Relaxed surfaces of YBiSe3 (R3m)

Miller indices refer to the conventional cell with roughly a = 4.2 Å, c = 30.0 Å. A slab's termination, or an adsorbate's site, needn't be the most stable one. Unless it was free, the lattice is the bulk crystal's, which may come from another functional.

A (0001) slab (2 Bi, 6 Se and 2 Y atoms), relaxed in r2SCAN+rVV10 with the first 4 atoms held:
10
Lattice="4.1261 0 0 -2.063 3.5733 0 0 0 31.7499" pbc="T T F"
Y 0 0 13.02
Se 2.063 1.191 14.418
Se 0 2.382 17.332
Bi 0 0 18.858
Se 0 0 7.669
Bi 2.063 1.191 9.198
Se 0 2.382 11.193
Se 2.063 1.191 20.852
Y 0 2.382 22.698
Se 0 0 24.054

A (11-20) slab (6 Bi, 18 Se and 6 Y atoms), relaxed in r2SCAN+rVV10:
30
Lattice="7.1465 0 0 2.3822 9.6816 0 0 0 25.6152" pbc="T T F"
Se 4.812 1.11 7.286
Se 2.372 4.481 7.631
Se 4.56 7.925 7.675
Bi 7.351 5.976 7.79
Y 7.149 0.028 7.9
Y 3.56 0.078 9.46
Bi 3.647 5.979 9.504
Se 6.017 4.453 9.587
Se 8.248 7.898 9.655
Se 1.162 1.505 9.787
Se 4.769 1.425 11.62
Se 2.328 4.337 11.83
Se 4.71 7.974 11.797
Y 0.041 0.096 11.926
Bi 7.161 5.844 11.922
Y 3.614 0.096 13.689
Bi 3.588 5.844 13.694
Se 5.902 4.337 13.785
Se 8.284 7.974 13.818
Se 1.196 1.425 13.995
Se 4.736 1.505 15.828
Se 2.443 4.453 16.028
Se 4.675 7.898 15.961
Bi 7.22 5.979 16.111
Y 7.134 0.078 16.155
Y 3.576 0.028 17.716
Bi 3.777 5.976 17.825
Se 8.133 7.925 17.94
Se 5.946 4.481 17.984
Se 1.238 1.11 18.329

A (0 1 -1 11) slab (6 Bi, 18 Se and 6 Y atoms), relaxed in r2SCAN+rVV10 with the first 12 atoms held:
30
Lattice="4.1261 0 0 2.063 16.291 0 0 0 28.5298" pbc="T T F"
Se 4.126 8.354 11.897
Se 4.126 2.791 12.386
Bi 2.063 10.219 12.417
Se 4.126 12.392 13.354
Se 2.063 5.48 14.021
Y 2.063 14.419 14.092
Bi 4.126 7.345 14.54
Se 4.126 16.208 14.509
Se 2.063 9.519 15.478
Se 4.126 2.606 16.144
Y 4.126 11.545 16.216
Se 2.063 13.334 16.633
Se 4.126 14.164 7.769
Bi 2.063 16.041 8.478
Se 2.063 1.832 9.11
Se 2.063 11.172 9.716
Se 2.063 5.671 9.821
Y 4.126 3.988 9.887
Bi 4.126 12.983 10.282
Se 2.063 15.288 11.125
Y 2.063 1.076 11.973
Bi 2.063 4.411 16.766
Se 4.126 6.752 17.554
Se 4.126 16.002 18.245
Y 2.063 8.745 18.417
Bi 4.126 1.383 18.715
Se 4.126 10.526 18.772
Se 2.063 3.839 19.682
Y 4.126 5.774 20.154
Se 2.063 7.476 20.898

A (01-18) slab (6 Bi, 18 Se and 6 Y atoms), relaxed in r2SCAN+rVV10 with the first 10 atoms held:
30
Lattice="4.1261 0 0 0 13.5842 0 0 0 29.3856" pbc="T T F"
Se 0 11.898 12.743
Bi 2.063 0.237 12.965
Se 0 2.531 13.551
Y 2.063 4.648 13.963
Se 0 6.48 14.095
Se 2.063 9.392 15.29
Bi 0 11.315 15.512
Se 2.063 0.024 16.098
Y 0 2.141 16.51
Se 2.063 3.973 16.642
Se 0 3.505 7.777
Bi 2.063 5.445 8.206
Se 0 7.649 8.52
Se 0 11.551 8.735
Y 2.063 9.862 8.983
Se 2.063 0.765 10.13
Bi 0 2.639 10.433
Se 2.063 5.152 10.926
Y 0 7.328 11.444
Se 2.063 9.12 11.642
Se 0 6.908 17.949
Bi 2.063 8.794 18.21
Se 0 11.218 18.605
Y 2.063 13.314 19.124
Se 0 1.541 19.191
Se 2.063 4.388 20.436
Bi 0 6.112 20.661
Se 2.063 8.705 21.177
Y 0 10.689 21.328
Se 2.063 12.489 21.786
